Relaxed crystal structures

Sc3Cu2Ga (P4/mmm), relaxed in r2SCAN:
{"group": "P4/mmm", "cell": {"a": 3.27, "c": 9.847}, "sites": [["Ga", "1a", 0, 0, 0], ["Cu", "2g", 0, 0, 0.3339], ["Sc", "2h", 0.5, 0.5, 0.1758], ["Sc", "1d", 0.5, 0.5, 0.5]]}
